Relaxed structures from a DFT study of N on O's site in amorphous In-Ga-Zn oxide (In:Ga:Zn = 2:1:1)

They can include metastable forms and reference structures, such as a clean host or a free molecule. Learned potentials proposed many of the starting structures, and made any amorphous part.

A periodic cell (Ga18In36NO98Zn18, charge -1), relaxed in HSE06:
171
Lattice="13.1053 0 0 0 13.1053 0 0 0 13.1053" pbc="T T T"
O 4.84 11.438 0.122
O 2.143 2.083 0.242
O 2.288 5.438 0.275
O 10.559 6.771 0.335
O 8.961 4.386 0.414
In 11.085 4.656 0.408
In 2.797 11.04 0.475
Zn 11.773 11.528 0.477
O 6.512 0.507 0.563
O 12.353 1.104 0.557
Ga 1.021 0.652 0.687
In 8.573 13.1 0.659
In 7.974 6.3 0.817
In 4.353 5.525 0.86
Ga 8.983 9.835 0.914
In 5.705 2.36 1.079
O 7.827 8.379 1.091
O 1.852 9.338 1.247
In 1.039 6.854 1.276
O 12.677 5.396 1.571
O 4.918 8.753 1.577
O 10.333 12.394 1.569
O 6.199 5.758 1.878
In 5.434 12.14 2.033
In 10.996 1.311 2.125
O 8.925 1.547 2.092
O 12.637 11.146 2.116
O 4.359 1.263 2.265
In 2.596 2.546 2.274
O 10.904 3.454 2.308
O 1.536 0.335 2.447
O 12.682 8.047 2.377
Ga 0.438 9.643 2.392
In 8.859 3.832 2.543
In 10.653 7.647 2.496
O 9.887 9.607 2.513
O 7.041 10.817 2.463
O 3.551 11.195 2.489
O 6.891 3.074 2.554
O 3.884 4.207 2.553
O 2.614 7.026 2.625
O 9.222 6.068 2.711
In 6.586 8.804 2.812
O 0.604 2.836 2.885
In 3.283 8.98 2.901
In 12.548 4.399 3.344
In 10.93 11.325 3.352
Zn 7.618 1.456 3.611
O 6.295 0.1 3.655
In 5.871 4.482 3.73
Zn 3.109 5.589 3.741
Zn 2.305 12.034 3.729
O 11.623 0.496 3.922
O 1.49 9.819 3.956
Zn 7.614 11.675 4.128
In 0.495 1.155 4.179
Ga 4.623 1.19 4.164
O 4.782 9.087 4.347
O 2.742 2.042 4.395
O 6.985 7.624 4.439
O 7.909 4.515 4.593
O 9.421 11.835 4.644
O 10.348 7.811 4.685
O 4.737 5.827 4.77
In 8.656 6.488 4.825
O 3.934 12.709 4.879
O 8.837 1.83 4.991
O 5.448 2.639 4.967
O 1.783 5.005 5.045
O 11.685 5.024 5.034
O 11.957 10.389 5.047
Zn 10.09 0.446 5.297
Ga 5.18 7.522 5.339
O 1.147 12.602 5.306
Ga 0.362 9.336 5.361
Zn 4.769 10.833 5.396
Ga 2.058 3.252 5.614
O 0.343 7.486 5.628
O 6.654 10.873 5.584
O 0.313 2.609 5.753
Zn 10.386 9.502 5.789
O 3.124 7.713 6.107
Ga 1.839 6.445 6.231
In 8.226 3.26 6.334
In 11.521 6.792 6.266
In 12.018 3.781 6.679
O 9.561 6.109 6.718
In 2.874 12.847 6.723
O 3.515 10.882 6.826
Zn 4.951 2.591 6.879
In 12.895 12.098 6.904
O 11.054 0.088 6.982
O 5.756 7.365 7.033
O 0.756 10.16 6.991
O 3.006 2.918 7.093
Ga 7.553 10.759 7.109
O 10.133 3.158 7.196
O 9.319 10.227 7.212
O 11.252 8.532 7.425
O 6.834 2.12 7.504
In 2.595 9.163 7.496
O 1.17 0.341 7.862
Zn 6.378 0.305 7.906
O 4.475 0.588 7.86
O 7.51 4.666 7.851
O 2.082 5.396 7.889
O 12.311 5.512 7.888
Zn 5.818 5.723 7.939
O 7.931 12.399 7.905
Zn 10.731 1.679 8.183
O 4.954 4.038 8.438
Ga 8.888 5.769 8.423
O 1.015 7.897 8.355
Zn 5.509 8.498 8.544
O 6.713 9.945 8.482
In 9.992 12.001 8.46
O 12.431 2.756 8.656
Ga 3.102 3.953 8.695
In 9.638 8.742 8.84
In 12.675 9.322 8.81
O 12.069 11.373 8.779
Ga 0.728 6.197 8.867
Ga 0.771 1.657 9.079
Zn 6.709 3.284 9.089
N 8.226 7.347 9.143
O 3.771 9.18 9.169
Zn 3.527 0.597 9.578
O 10.023 0.749 9.682
O 2.35 2.432 9.68
O 5.511 6.759 9.731
In 11.643 4.307 9.92
O 9.715 4.864 9.854
O 9.262 10.62 9.935
O 2.489 12.068 9.969
O 11.293 8.409 10.165
Ga 3.606 10.649 10.212
In 7.184 10.817 10.283
O 0.161 5.443 10.429
O 5.201 11.462 10.448
O 0.746 9.872 10.533
O 0.099 0.883 10.595
O 7.689 2.82 10.639
O 3.274 4.665 10.578
O 2.387 7.115 10.636
Ga 7.157 7.284 10.634
Ga 8.532 1.2 10.726
In 0.482 11.935 10.745
Ga 4.071 6.378 10.783
O 7.346 12.922 10.774
O 4.404 1.278 11.155
O 6.674 8.99 11.314
Ga 1.709 8.604 11.43
Zn 8.53 4.396 11.463
Zn 10.053 11.004 11.609
In 11.492 1.226 11.73
Zn 1.562 5.589 11.671
In 3.259 2.871 11.757
O 11.46 3.432 11.83
O 11.664 12.088 11.762
O 7.572 6.049 11.894
O 3.221 9.686 11.884
In 5.569 12.913 11.889
In 11.52 8.037 12.135
O 9.49 1.145 12.303
O 4.675 6.923 12.425
O 0.451 7.726 12.508
In 5.178 8.965 12.706
O 1.333 12.225 12.8
O 8.423 11.19 12.872
O 4.79 3.656 12.963
O 10.646 9.713 12.982
